Relaxed structures from a DFT study of the CsCl-type NiAl(110) / 6.9 N atoms per nm² / CsCl-type NiAl(110) junction

They can include metastable forms and reference structures, such as a clean host or a free molecule. Learned potentials proposed many of the starting structures, and made any amorphous part.

The stack (49 Al, 4 N and 49 Ni atoms), relaxed in r2SCAN under constraints:
102
Lattice="7.0148 0 0 2.3382 8.267 0 0 0 34" pbc="T T F"
Ni 3.507 0 6.5
Al 5.846 0.827 6.5
Ni 1.169 1.653 6.5
Al 3.507 2.48 6.5
Ni 5.846 3.307 6.5
Al 1.169 4.133 6.5
Ni 3.507 4.96 6.5
Al 5.846 5.787 6.5
Ni 8.184 6.614 6.5
Al 3.507 7.44 6.5
Ni 0 0 8.525
Al 2.338 0.827 8.525
Ni 4.676 1.653 8.525
Al 7.015 2.48 8.525
Ni 2.338 3.307 8.525
Al 4.676 4.133 8.525
Ni 7.015 4.96 8.525
Al 2.338 5.787 8.525
Ni 4.676 6.614 8.525
Al 7.015 7.44 8.525
Al 5.838 0.823 10.542
Al 3.494 2.461 10.547
Ni 5.836 3.301 10.507
Al 1.175 4.126 10.519
Ni 3.485 4.956 10.543
Al 5.839 5.785 10.504
Al 3.506 7.436 10.527
Ni 1.178 1.64 10.56
Ni 8.176 6.638 10.609
Ni 5.866 8.255 10.622
Ni 6.984 4.931 12.445
Ni 7.004 0.016 12.522
Al 6.967 2.468 12.51
Al 4.675 4.078 12.525
Ni 4.671 6.493 12.469
Al 2.32 0.711 12.61
Ni 4.636 1.622 12.578
Ni 2.312 3.317 12.571
Al 2.307 5.832 12.634
Al 6.985 7.403 12.764
Ni 0.951 1.415 14.4
Ni 5.631 2.956 14.546
Ni 3.412 4.789 14.457
Al 1.15 4.04 14.581
Al 5.918 5.878 14.567
Ni 3.451 7.317 14.601
Al 5.817 0.543 14.668
Al 3.388 2.373 14.656
N 6.986 7.361 14.761
N 6.595 4.373 15.574
N 4.323 5.973 15.605
N 1.725 2.525 15.728
Al 4.926 4.412 16.717
Al 2.566 6.094 16.68
Al 7.095 7.637 16.68
Ni 4.79 1.869 16.813
Al 7.104 2.714 16.772
Ni 0.072 0.232 16.878
Al 2.396 1.121 16.887
Ni 2.623 3.71 16.966
Ni 7.342 5.234 17.136
Ni 4.789 7.038 17.085
Ni 3.623 0.259 18.81
Ni 5.999 3.537 18.835
Ni 3.672 5.185 18.825
Ni 8.325 6.836 18.804
Al 5.949 1.053 18.854
Ni 1.24 1.889 18.918
Al 3.654 2.713 18.89
Al 5.985 6.038 18.922
Al 1.359 4.338 18.983
Al 3.585 7.701 18.953
Ni 0.086 0.213 20.915
Al 2.45 1.031 20.911
Ni 4.783 1.86 20.886
Al 7.116 2.699 20.927
Ni 2.467 3.504 20.946
Al 4.799 4.346 20.902
Ni 7.131 5.183 20.934
Al 2.46 6.003 20.906
Ni 4.787 6.812 20.923
Al 7.125 7.658 20.891
Ni 3.619 0.21 22.936
Al 5.957 1.036 22.936
Ni 1.281 1.863 22.936
Al 3.619 2.69 22.936
Ni 5.957 3.516 22.936
Al 1.281 4.343 22.936
Ni 3.619 5.17 22.936
Al 5.957 5.996 22.936
Ni 8.295 6.823 22.936
Al 3.619 7.65 22.936
Ni 0.111 0.21 24.961
Al 2.45 1.036 24.961
Ni 4.788 1.863 24.961
Al 7.126 2.69 24.961
Ni 2.45 3.516 24.961
Al 4.788 4.343 24.961
Ni 7.126 5.17 24.961
Al 2.45 5.996 24.961
Ni 4.788 6.823 24.961
Al 7.126 7.65 24.961

The stack (49 Al, 4 N and 49 Ni atoms), relaxed in r2SCAN under constraints:
102
Lattice="7.0148 0 0 2.3382 8.267 0 0 0 34" pbc="T T F"
Ni 3.507 0 6.5
Al 5.846 0.827 6.5
Ni 1.169 1.653 6.5
Al 3.507 2.48 6.5
Ni 5.846 3.307 6.5
Al 1.169 4.133 6.5
Ni 3.507 4.96 6.5
Al 5.846 5.787 6.5
Ni 8.184 6.614 6.5
Al 3.507 7.44 6.5
Ni 0 0 8.525
Al 2.338 0.827 8.525
Ni 4.676 1.653 8.525
Al 7.015 2.48 8.525
Ni 2.338 3.307 8.525
Al 4.676 4.133 8.525
Ni 7.015 4.96 8.525
Al 2.338 5.787 8.525
Ni 4.676 6.614 8.525
Al 7.015 7.44 8.525
Al 3.507 2.468 10.547
Ni 5.865 3.304 10.493
Al 8.177 4.146 10.539
Ni 3.502 4.97 10.503
Al 5.835 0.828 10.573
Ni 1.165 1.651 10.554
Al 5.856 5.795 10.559
Ni 8.197 6.628 10.573
Al 3.511 7.436 10.576
Ni 5.831 8.266 10.552
Al 4.691 4.115 12.442
Ni 2.309 3.334 12.529
Al 6.972 7.465 12.547
Al 2.326 0.795 12.568
Al 7.014 2.469 12.558
Ni 7.054 4.946 12.616
Al 2.353 5.781 12.6
Ni 2.337 8.254 12.63
Ni 4.637 1.678 12.661
Ni 4.695 6.566 12.658
Ni 5.807 3.369 14.436
Ni 1.011 1.379 14.505
Ni 3.873 4.878 14.501
Ni 8.051 6.92 14.515
Al 3.291 2.435 14.587
Ni 3.465 0.014 14.657
Al 3.476 7.291 14.749
Al 5.733 0.92 14.779
Al 1.231 4.22 14.752
Al 6.023 5.929 14.897
N 2.302 5.683 15.232
N 4.364 3.393 15.704
N 1.771 2.664 15.752
N 6.726 4.429 15.878
Al 2.462 1.199 16.798
Al 7.251 2.87 16.843
Ni 7.11 7.721 16.783
Ni 0.105 0.351 16.866
Ni 4.874 1.911 16.867
Al 5.082 4.564 16.932
Ni 4.732 7.056 16.856
Al 2.363 6.225 16.989
Ni 3.636 0.472 18.835
Ni 3.756 5.381 18.826
Al 6.079 6.267 18.799
Al 5.99 1.197 18.863
Ni 1.301 2.08 18.931
Al 3.667 2.912 18.868
Al 1.362 4.545 18.946
Ni 8.343 7.026 18.941
Al 3.661 7.879 18.886
Ni 6.034 3.676 18.974
Ni 0.162 0.413 20.902
Al 2.517 1.24 20.909
Ni 4.86 2.084 20.91
Ni 2.525 3.714 20.928
Al 4.85 4.568 20.915
Ni 7.178 5.4 20.901
Al 2.527 6.201 20.912
Ni 4.857 7.032 20.871
Al 7.171 7.876 20.913
Al 7.196 2.895 20.952
Ni 3.686 0.428 22.934
Al 6.025 1.255 22.934
Ni 1.348 2.082 22.934
Al 3.686 2.908 22.934
Ni 6.025 3.735 22.934
Al 1.348 4.562 22.934
Ni 3.686 5.388 22.934
Al 6.025 6.215 22.934
Ni 8.363 7.042 22.934
Al 3.686 7.869 22.934
Ni 0.179 0.428 24.959
Al 2.517 1.255 24.959
Ni 4.856 2.082 24.959
Al 7.194 2.908 24.959
Ni 2.517 3.735 24.959
Al 4.856 4.562 24.959
Ni 7.194 5.388 24.959
Al 2.517 6.215 24.959
Ni 4.856 7.042 24.959
Al 7.194 7.869 24.959

The stack (50 Al, 4 N and 50 Ni atoms), relaxed in r2SCAN under constraints:
104
Lattice="7.0148 0 0 2.3382 8.267 0 0 0 34" pbc="T T F"
Ni 3.507 0 6.5
Al 5.846 0.827 6.5
Ni 1.169 1.653 6.5
Al 3.507 2.48 6.5
Ni 5.846 3.307 6.5
Al 1.169 4.133 6.5
Ni 3.507 4.96 6.5
Al 5.846 5.787 6.5
Ni 8.184 6.614 6.5
Al 3.507 7.44 6.5
Ni 0 0 8.525
Al 2.338 0.827 8.525
Ni 4.676 1.653 8.525
Al 7.015 2.48 8.525
Ni 2.338 3.307 8.525
Al 4.676 4.133 8.525
Ni 7.015 4.96 8.525
Al 2.338 5.787 8.525
Ni 4.676 6.614 8.525
Al 7.015 7.44 8.525
Al 5.837 0.823 10.55
Ni 1.165 1.64 10.517
Al 3.497 2.484 10.537
Ni 5.836 3.313 10.499
Al 1.177 4.136 10.533
Al 5.853 5.797 10.547
Ni 3.516 0.01 10.551
Ni 3.502 4.983 10.56
Ni 8.209 6.614 10.574
Al 3.517 7.437 10.57
Al 2.32 0.801 12.545
Al 6.975 2.483 12.489
Al 4.64 4.149 12.535
Ni 7.041 4.933 12.537
Ni 7 0.01 12.604
Ni 4.625 1.696 12.59
Ni 2.311 3.292 12.567
Al 2.356 5.793 12.649
Ni 4.727 6.578 12.637
Al 7.067 7.409 12.562
Ni 0.96 1.552 14.424
Ni 5.766 3.244 14.427
Ni 5.824 8.045 14.451
Al 3.395 2.391 14.631
Al 1.261 4.163 14.633
Al 5.739 0.842 14.657
Ni 3.532 5.12 14.743
Al 5.981 5.77 14.658
Al 3.542 7.497 14.674
Ni 8.311 6.706 14.752
N 4.252 3.609 15.734
N 6.74 4.353 15.723
N 4.06 0.979 15.815
N 1.813 2.623 15.774
Ni 0.182 0.328 16.747
Ni 4.853 6.988 16.81
Al 2.5 1.192 16.907
Al 7.313 2.907 16.899
Al 2.603 6.205 16.884
Al 7.199 7.893 16.904
Ni 5.062 2.157 17.022
Al 5.119 4.626 16.989
Ni 2.714 3.824 17.058
Ni 7.364 5.596 17.052
Al 6.129 1.225 18.935
Ni 3.781 5.375 18.915
Ni 8.411 7.056 18.915
Al 3.741 7.86 18.888
Ni 3.719 0.443 18.994
Ni 1.458 2.074 18.985
Al 3.792 2.906 19.018
Ni 6.141 3.681 18.969
Al 1.444 4.566 18.985
Al 6.081 6.245 18.971
Ni 0.26 0.413 20.95
Al 2.594 1.252 21.002
Ni 4.954 2.071 20.998
Al 7.288 2.901 20.995
Ni 2.609 3.748 21.014
Al 4.946 4.564 20.979
Ni 7.272 5.381 20.981
Al 2.595 6.217 20.964
Ni 4.917 7.039 20.957
Al 7.272 7.86 20.98
Ni 3.774 0.433 23
Al 6.113 1.26 23
Ni 1.436 2.087 23
Al 3.774 2.914 23
Ni 6.113 3.74 23
Al 1.436 4.567 23
Ni 3.774 5.394 23
Al 6.113 6.22 23
Ni 8.451 7.047 23
Al 3.774 7.874 23
Ni 0.267 0.433 25.025
Al 2.605 1.26 25.025
Ni 4.944 2.087 25.025
Al 7.282 2.914 25.025
Ni 2.605 3.74 25.025
Al 4.944 4.567 25.025
Ni 7.282 5.394 25.025
Al 2.605 6.22 25.025
Ni 4.944 7.047 25.025
Al 7.282 7.874 25.025

The stack (48 Al, 4 N and 48 Ni atoms), relaxed in r2SCAN under constraints:
100
Lattice="7.0148 0 0 2.3382 8.267 0 0 0 34" pbc="T T F"
Ni 3.507 0 6.5
Al 5.846 0.827 6.5
Ni 1.169 1.653 6.5
Al 3.507 2.48 6.5
Ni 5.846 3.307 6.5
Al 1.169 4.133 6.5
Ni 3.507 4.96 6.5
Al 5.846 5.787 6.5
Ni 8.184 6.614 6.5
Al 3.507 7.44 6.5
Ni 0 0 8.525
Al 2.338 0.827 8.525
Ni 4.676 1.653 8.525
Al 7.015 2.48 8.525
Ni 2.338 3.307 8.525
Al 4.676 4.133 8.525
Ni 7.015 4.96 8.525
Al 2.338 5.787 8.525
Ni 4.676 6.614 8.525
Al 7.015 7.44 8.525
Al 5.849 0.824 10.504
Al 3.504 2.471 10.545
Ni 5.836 3.315 10.548
Al 8.175 4.142 10.531
Al 5.847 5.781 10.536
Ni 8.182 6.605 10.547
Al 3.502 7.449 10.539
Ni 3.492 0.008 10.581
Ni 1.206 1.653 10.562
Ni 3.499 4.952 10.552
Ni 6.949 0.034 12.487
Ni 4.728 1.582 12.497
Al 7.007 2.472 12.527
Ni 2.292 3.335 12.513
Ni 4.686 6.589 12.485
Al 4.675 4.052 12.588
Ni 7.019 4.97 12.586
Al 2.376 5.823 12.591
Al 7.016 7.441 12.59
Al 2.308 0.783 12.775
Ni 3.373 2.284 14.398
Ni 3.395 4.713 14.484
Al 5.72 6.013 14.521
Ni 3.468 7.433 14.475
Al 1.145 3.855 14.61
Ni 8.12 6.336 14.556
Al 5.804 1.185 14.707
N 6.895 2.627 15.277
N 8.945 7.927 15.456
N 4.869 4.936 15.808
N 4.367 1.786 15.903
Al 5.556 3.325 16.447
Al 3.238 0.476 16.675
Ni 3.044 3.039 16.737
Al 0.909 2.116 16.766
Al 3.339 5.513 16.81
Ni 8.094 4.737 16.926
Ni 5.725 6.358 16.936
Al 7.974 7.136 16.874
Ni 3.31 7.976 16.919
Ni 6.721 3.025 18.733
Al 6.744 0.543 18.823
Ni 2.084 1.311 18.762
Al 4.411 2.148 18.793
Al 2.122 3.805 18.843
Ni 4.486 4.598 18.842
Ni 2.162 6.319 18.841
Ni 6.746 7.932 18.821
Al 6.815 5.445 18.864
Al 4.451 7.112 18.867
Al 3.253 0.503 20.844
Ni 5.588 1.324 20.828
Al 0.918 2.155 20.82
Ni 3.263 2.962 20.858
Al 5.613 3.795 20.856
Ni 7.96 4.625 20.854
Al 3.286 5.45 20.853
Ni 5.626 6.292 20.855
Al 7.952 7.115 20.852
Ni 3.257 7.942 20.852
Al 6.777 0.498 22.868
Ni 2.1 1.324 22.868
Al 4.439 2.151 22.868
Ni 6.777 2.978 22.868
Al 2.1 3.804 22.868
Ni 4.439 4.631 22.868
Al 6.777 5.458 22.868
Ni 2.1 6.285 22.868
Al 4.439 7.111 22.868
Ni 6.777 7.938 22.868
Al 3.269 0.498 24.893
Ni 5.608 1.324 24.893
Al 0.931 2.151 24.893
Ni 3.269 2.978 24.893
Al 5.608 3.804 24.893
Ni 7.946 4.631 24.893
Al 3.269 5.458 24.893
Ni 5.608 6.285 24.893
Al 7.946 7.111 24.893
Ni 3.269 7.938 24.893

The stack (47 Al, 4 N and 47 Ni atoms), relaxed in r2SCAN under constraints:
98
Lattice="7.0148 0 0 2.3382 8.267 0 0 0 34" pbc="T T F"
Ni 3.507 0 6.5
Al 5.846 0.827 6.5
Ni 1.169 1.653 6.5
Al 3.507 2.48 6.5
Ni 5.846 3.307 6.5
Al 1.169 4.133 6.5
Ni 3.507 4.96 6.5
Al 5.846 5.787 6.5
Ni 8.184 6.614 6.5
Al 3.507 7.44 6.5
Ni 0 0 8.525
Al 2.338 0.827 8.525
Ni 4.676 1.653 8.525
Al 7.015 2.48 8.525
Ni 2.338 3.307 8.525
Al 4.676 4.133 8.525
Ni 7.015 4.96 8.525
Al 2.338 5.787 8.525
Ni 4.676 6.614 8.525
Al 7.015 7.44 8.525
Ni 3.48 0.014 10.491
Al 5.834 0.843 10.521
Al 3.524 2.478 10.533
Al 1.17 4.129 10.524
Al 5.866 5.761 10.514
Ni 8.227 6.596 10.538
Al 3.492 7.454 10.514
Ni 1.136 1.679 10.557
Ni 3.538 4.954 10.617
Ni 5.856 3.283 10.692
Ni 2.354 3.302 12.425
Ni 4.687 6.634 12.422
Al 6.982 7.459 12.425
Al 2.277 0.883 12.54
Ni 7.066 5 12.494
Ni 9.299 8.26 12.475
Ni 4.636 1.606 12.561
Al 2.371 5.719 12.694
Al 7.072 2.52 12.831
Al 4.687 4.083 12.754
Ni 5.749 8.195 14.334
Ni 7.916 6.818 14.44
Al 3.449 7.467 14.435
Al 5.792 5.749 14.483
Ni 1.244 4.145 14.626
Ni 6.541 1.013 14.691
N 2.433 5.754 14.714
Al 4.079 2.308 14.834
N 4.867 4.112 14.761
Al 6.328 3.393 15.916
Al 3.509 4.746 15.913
N 2.714 3.013 15.969
Al 1.733 1.418 16.084
N 5.421 1.71 16.124
Al 7.065 8.19 16.295
Ni 2.214 6.722 16.443
Ni 4.743 7.292 16.415
Ni 6.987 5.746 16.503
Al 3.253 3.087 17.992
Al 5.689 1.581 18.074
Ni 3.463 5.559 18.24
Al 3.275 8.074 18.216
Ni 5.751 4.038 18.281
Al 8.097 4.802 18.268
Ni 3.269 0.649 18.351
Ni 0.97 2.273 18.417
Al 5.699 6.449 18.374
Ni 7.938 7.336 18.411
Ni 4.481 2.33 20.131
Ni 2.194 3.933 20.218
Ni 6.793 0.653 20.258
Al 2.149 1.476 20.318
Al 6.819 3.151 20.299
Al 4.51 4.779 20.281
Ni 6.877 5.627 20.326
Al 2.181 6.424 20.282
Ni 4.458 7.269 20.312
Al 6.805 8.129 20.328
Ni 3.32 0.652 22.3
Al 5.658 1.479 22.3
Ni 0.982 2.306 22.3
Al 3.32 3.132 22.3
Ni 5.658 3.959 22.3
Al 7.996 4.786 22.3
Ni 3.32 5.612 22.3
Al 5.658 6.439 22.3
Ni 7.996 7.266 22.3
Al 3.32 8.093 22.3
Ni 6.827 0.652 24.325
Al 2.151 1.479 24.325
Ni 4.489 2.306 24.325
Al 6.827 3.132 24.325
Ni 2.151 3.959 24.325
Al 4.489 4.786 24.325
Ni 6.827 5.612 24.325
Al 2.151 6.439 24.325
Ni 4.489 7.266 24.325
Al 6.827 8.093 24.325

One of the parted halves (29 Al, 4 N and 29 Ni atoms), relaxed in r2SCAN with the first 20 atoms held:
62
Lattice="7.0148 0 0 2.3382 8.267 0 0 0 34" pbc="T T F"
Ni 3.507 0 6.5
Al 5.846 0.827 6.5
Ni 1.169 1.653 6.5
Al 3.507 2.48 6.5
Ni 5.846 3.307 6.5
Al 1.169 4.133 6.5
Ni 3.507 4.96 6.5
Al 5.846 5.787 6.5
Ni 8.184 6.614 6.5
Al 3.507 7.44 6.5
Ni 0 0 8.525
Al 2.338 0.827 8.525
Ni 4.676 1.653 8.525
Al 7.015 2.48 8.525
Ni 2.338 3.307 8.525
Al 4.676 4.133 8.525
Ni 7.015 4.96 8.525
Al 2.338 5.787 8.525
Ni 4.676 6.614 8.525
Al 7.015 7.44 8.525
Ni 3.492 0.019 10.539
Al 5.836 0.832 10.526
Ni 3.535 4.963 10.542
Al 5.846 5.787 10.512
Ni 8.17 6.588 10.526
Al 3.493 7.45 10.531
Ni 1.138 1.651 10.567
Al 3.499 2.49 10.56
Ni 5.87 3.298 10.589
Al 1.2 4.1 10.561
Ni 4.666 1.642 12.53
Ni 7.024 4.964 12.481
Al 2.357 5.79 12.521
Ni 4.694 6.636 12.492
Al 7.022 7.466 12.537
Ni 9.3 8.263 12.521
Al 2.315 0.858 12.584
Al 4.704 4.127 12.609
Al 6.979 2.456 12.748
Ni 2.411 3.291 12.692
Al 8.161 4.221 14.488
Al 5.846 5.766 14.472
Ni 8.194 6.659 14.51
Al 3.511 7.502 14.458
Ni 5.861 8.233 14.484
Ni 5.865 0.953 14.598
Ni 3.503 5.054 14.579
Ni 1.317 1.709 14.714
Al 3.802 2.442 14.702
Ni 0.282 0.077 16.435
Ni 7.108 5.171 16.416
Ni 4.764 6.683 16.396
Al 6.509 2.406 16.469
Ni 2.027 3.589 16.536
Al 7.373 7.728 16.478
N 3.765 2.666 16.615
Al 2.399 5.973 16.595
N 1.149 1.737 16.833
Al 4.499 4.325 16.838
Al 2.834 1.134 16.971
N 6.192 3.955 17.361
N 5.824 7.807 17.407

One of the parted halves (24 Al, 2 N and 25 Ni atoms), relaxed in r2SCAN with the first 20 atoms held:
51
Lattice="7.0148 0 0 2.3382 8.267 0 0 0 34" pbc="T T F"
Ni 3.507 0 6.5
Al 5.846 0.827 6.5
Ni 1.169 1.653 6.5
Al 3.507 2.48 6.5
Ni 5.846 3.307 6.5
Al 1.169 4.133 6.5
Ni 3.507 4.96 6.5
Al 5.846 5.787 6.5
Ni 8.184 6.614 6.5
Al 3.507 7.44 6.5
Ni 0 0 8.525
Al 2.338 0.827 8.525
Ni 4.676 1.653 8.525
Al 7.015 2.48 8.525
Ni 2.338 3.307 8.525
Al 4.676 4.133 8.525
Ni 7.015 4.96 8.525
Al 2.338 5.787 8.525
Ni 4.676 6.614 8.525
Al 7.015 7.44 8.525
Ni 3.513 0.011 10.511
Al 5.852 0.826 10.505
Al 5.823 5.791 10.518
Ni 8.161 6.589 10.502
Al 3.5 7.432 10.515
Ni 1.148 1.653 10.58
Al 3.5 2.489 10.555
Ni 5.852 3.31 10.636
Al 1.186 4.106 10.558
Ni 3.524 4.944 10.579
Ni 6.99 5.007 12.444
Al 2.362 0.803 12.539
Ni 4.674 1.613 12.462
Al 2.295 5.792 12.517
Ni 4.661 6.63 12.517
Al 7.027 7.458 12.527
Ni 2.343 8.234 12.458
Ni 2.364 3.278 12.627
Al 6.989 2.466 12.698
Al 4.684 4.135 12.7
Ni 6.105 0.931 14.518
Ni 8.047 6.587 14.465
Ni 5.95 8.235 14.465
Ni 1.664 1.617 14.621
Al 7.971 4.144 14.595
Ni 3.113 5.14 14.579
Al 5.716 5.772 14.633
Al 3.416 7.529 14.619
Al 4.004 2.437 14.667
N 7.089 2.499 14.671
N 4.698 4.179 14.707

One of the parted halves (29 Al, 4 N and 29 Ni atoms), relaxed in r2SCAN with the first 20 atoms held:
62
Lattice="7.0148 0 0 2.3382 8.267 0 0 0 34" pbc="T T F"
Ni 3.507 0 6.5
Al 5.846 0.827 6.5
Ni 1.169 1.653 6.5
Al 3.507 2.48 6.5
Ni 5.846 3.307 6.5
Al 1.169 4.133 6.5
Ni 3.507 4.96 6.5
Al 5.846 5.787 6.5
Ni 8.184 6.614 6.5
Al 3.507 7.44 6.5
Ni 0 0 8.525
Al 2.338 0.827 8.525
Ni 4.676 1.653 8.525
Al 7.015 2.48 8.525
Ni 2.338 3.307 8.525
Al 4.676 4.133 8.525
Ni 7.015 4.96 8.525
Al 2.338 5.787 8.525
Ni 4.676 6.614 8.525
Al 7.015 7.44 8.525
Ni 3.506 0.007 10.54
Al 5.849 0.832 10.532
Al 3.507 2.493 10.542
Al 5.841 5.796 10.533
Ni 8.168 6.597 10.54
Al 3.501 7.448 10.529
Ni 1.149 1.664 10.559
Ni 5.878 3.311 10.583
Al 1.197 4.116 10.553
Ni 3.522 4.967 10.557
Ni 0.02 0.003 12.52
Al 2.344 0.843 12.549
Ni 4.664 1.668 12.509
Ni 7.031 4.96 12.5
Ni 4.671 6.665 12.542
Ni 2.403 3.309 12.649
Al 4.702 4.139 12.587
Al 2.343 5.816 12.552
Al 7.038 7.476 12.56
Al 6.963 2.47 12.713
Ni 5.824 0.809 14.482
Ni 1.307 1.674 14.548
Al 1.184 4.164 14.513
Ni 3.525 5.105 14.527
Al 5.862 5.742 14.453
Ni 5.809 8.214 14.523
Al 3.7 2.463 14.625
Ni 8.129 6.607 14.564
Al 3.402 7.583 14.66
Ni 7.101 5.161 16.438
Ni 4.78 6.348 16.421
Al 6.81 1.607 16.526
Al 2.659 1.156 16.58
N 3.534 2.785 16.579
Al 4.906 3.993 16.645
Al 2.374 5.869 16.585
Ni 1.605 3.339 16.686
Al 7.094 7.579 16.792
N 6.683 3.42 16.967
N 6.297 0.071 17.452
N 5.322 7.818 17.455
Ni 3.384 7.908 17.536

One of the parted halves (20 Al and 20 Ni atoms), relaxed in r2SCAN with the first 20 atoms held:
40
Lattice="7.0148 0 0 2.3382 8.267 0 0 0 34" pbc="T T F"
Ni 3.69 0.319 22.809
Al 6.029 1.146 22.809
Ni 1.352 1.972 22.809
Al 3.69 2.799 22.809
Ni 6.029 3.626 22.809
Al 1.352 4.453 22.809
Ni 3.69 5.279 22.809
Al 6.029 6.106 22.809
Ni 8.367 6.933 22.809
Al 3.69 7.759 22.809
Ni 0.183 0.319 24.834
Al 2.521 1.146 24.834
Ni 4.859 1.972 24.834
Al 7.198 2.799 24.834
Ni 2.521 3.626 24.834
Al 4.859 4.453 24.834
Ni 7.198 5.279 24.834
Al 2.521 6.106 24.834
Ni 4.859 6.933 24.834
Al 7.198 7.759 24.834
Al 6.028 1.146 18.699
Al 3.69 2.799 18.7
Al 1.352 4.452 18.7
Al 6.028 6.106 18.7
Al 3.69 7.759 18.7
Ni 3.69 0.319 18.879
Ni 1.352 1.972 18.879
Ni 6.028 3.626 18.879
Ni 3.691 5.279 18.879
Ni 8.366 6.932 18.879
Ni 0.183 0.319 20.817
Al 2.521 1.146 20.788
Ni 4.859 1.972 20.818
Al 7.198 2.799 20.788
Ni 2.521 3.626 20.817
Al 4.86 4.453 20.788
Ni 7.198 5.279 20.817
Al 2.521 6.106 20.787
Ni 4.859 6.933 20.818
Al 7.198 7.759 20.788

One of the parted halves (29 Al, 3 N and 29 Ni atoms), relaxed in r2SCAN with the first 20 atoms held:
61
Lattice="7.0148 0 0 2.3382 8.267 0 0 0 34" pbc="T T F"
Ni 3.507 0 6.5
Al 5.846 0.827 6.5
Ni 1.169 1.653 6.5
Al 3.507 2.48 6.5
Ni 5.846 3.307 6.5
Al 1.169 4.133 6.5
Ni 3.507 4.96 6.5
Al 5.846 5.787 6.5
Ni 8.184 6.614 6.5
Al 3.507 7.44 6.5
Ni 0 0 8.525
Al 2.338 0.827 8.525
Ni 4.676 1.653 8.525
Al 7.015 2.48 8.525
Ni 2.338 3.307 8.525
Al 4.676 4.133 8.525
Ni 7.015 4.96 8.525
Al 2.338 5.787 8.525
Ni 4.676 6.614 8.525
Al 7.015 7.44 8.525
Ni 3.505 0.005 10.532
Al 5.835 0.831 10.533
Ni 1.139 1.654 10.544
Al 5.845 5.782 10.518
Ni 8.167 6.592 10.531
Al 3.495 7.443 10.529
Al 3.504 2.484 10.558
Ni 5.855 3.297 10.595
Al 1.188 4.108 10.56
Ni 3.529 4.957 10.557
Ni 6.982 0.003 12.513
Al 2.308 0.854 12.536
Ni 7.01 4.973 12.502
Al 2.355 5.785 12.537
Ni 4.698 6.625 12.506
Ni 4.658 1.636 12.562
Ni 2.385 3.294 12.64
Al 4.701 4.122 12.631
Al 7.043 7.462 12.564
Al 6.964 2.454 12.701
Ni 3.466 0.012 14.447
Al 8.119 4.185 14.484
Al 5.848 5.789 14.521
Ni 8.232 6.601 14.533
Al 3.51 7.501 14.46
Ni 5.895 0.877 14.628
Ni 1.277 1.717 14.631
Ni 3.515 5.02 14.604
Al 3.703 2.461 14.682
Ni 4.798 6.792 16.411
Ni 2.004 3.603 16.489
Ni 7.112 5.219 16.505
Al 7.138 7.636 16.464
Ni 2.77 8.252 16.51
N 5.83 0.88 16.563
Al 2.561 0.998 16.633
Al 6.842 2.402 16.6
N 3.558 2.573 16.644
Al 2.437 5.95 16.641
Al 4.512 4.169 16.798
N 6.201 3.902 17.373

One of the parted halves (20 Al, 1 N and 20 Ni atoms), relaxed in r2SCAN with the first 20 atoms held:
41
Lattice="7.0148 0 0 2.3382 8.267 0 0 0 34" pbc="T T F"
Ni 3.69 0.319 22.809
Al 6.029 1.146 22.809
Ni 1.352 1.972 22.809
Al 3.69 2.799 22.809
Ni 6.029 3.626 22.809
Al 1.352 4.453 22.809
Ni 3.69 5.279 22.809
Al 6.029 6.106 22.809
Ni 8.367 6.933 22.809
Al 3.69 7.759 22.809
Ni 0.183 0.319 24.834
Al 2.521 1.146 24.834
Ni 4.859 1.972 24.834
Al 7.198 2.799 24.834
Ni 2.521 3.626 24.834
Al 4.859 4.453 24.834
Ni 7.198 5.279 24.834
Al 2.521 6.106 24.834
Ni 4.859 6.933 24.834
Al 7.198 7.759 24.834
N 2.521 6.106 18.352
Al 6.002 1.238 18.677
Al 3.717 2.706 18.677
Al 1.411 4.504 18.68
Al 6.028 6.106 18.709
Al 3.63 7.708 18.68
Ni 3.95 5.05 18.797
Ni 8.106 7.161 18.796
Ni 3.626 0.293 18.875
Ni 1.352 1.972 18.857
Ni 6.093 3.651 18.875
Al 2.521 6.106 20.702
Ni 0.186 0.317 20.79
Al 2.508 1.149 20.804
Ni 4.859 1.972 20.821
Al 7.21 2.796 20.804
Ni 2.518 3.628 20.789
Al 4.89 4.436 20.831
Ni 7.227 5.273 20.812
Ni 4.83 6.938 20.812
Al 7.166 7.776 20.831

One of the parted halves (24 Al, 2 N and 25 Ni atoms), relaxed in r2SCAN with the first 20 atoms held:
51
Lattice="7.0148 0 0 2.3382 8.267 0 0 0 34" pbc="T T F"
Ni 3.507 0 6.5
Al 5.846 0.827 6.5
Ni 1.169 1.653 6.5
Al 3.507 2.48 6.5
Ni 5.846 3.307 6.5
Al 1.169 4.133 6.5
Ni 3.507 4.96 6.5
Al 5.846 5.787 6.5
Ni 8.184 6.614 6.5
Al 3.507 7.44 6.5
Ni 0 0 8.525
Al 2.338 0.827 8.525
Ni 4.676 1.653 8.525
Al 7.015 2.48 8.525
Ni 2.338 3.307 8.525
Al 4.676 4.133 8.525
Ni 7.015 4.96 8.525
Al 2.338 5.787 8.525
Ni 4.676 6.614 8.525
Al 7.015 7.44 8.525
Ni 3.515 0.013 10.511
Al 5.853 0.827 10.505
Al 5.824 5.792 10.518
Ni 8.163 6.591 10.502
Al 3.501 7.433 10.515
Ni 1.149 1.654 10.58
Al 3.501 2.49 10.555
Ni 5.854 3.311 10.636
Al 1.187 4.107 10.557
Ni 3.525 4.945 10.579
Ni 6.992 5.009 12.443
Al 2.364 0.805 12.539
Ni 4.676 1.615 12.463
Al 2.297 5.793 12.516
Ni 4.663 6.632 12.517
Al 7.029 7.459 12.526
Ni 2.345 8.235 12.459
Ni 2.366 3.279 12.626
Al 6.991 2.467 12.697
Al 4.687 4.137 12.7
Ni 6.11 0.935 14.518
Ni 8.05 6.59 14.463
Ni 5.953 8.236 14.464
Ni 1.666 1.618 14.62
Al 7.973 4.146 14.593
Ni 3.115 5.141 14.578
Al 5.719 5.773 14.632
Al 3.418 7.53 14.618
Al 4.005 2.438 14.668
N 7.092 2.502 14.672
N 4.701 4.181 14.706
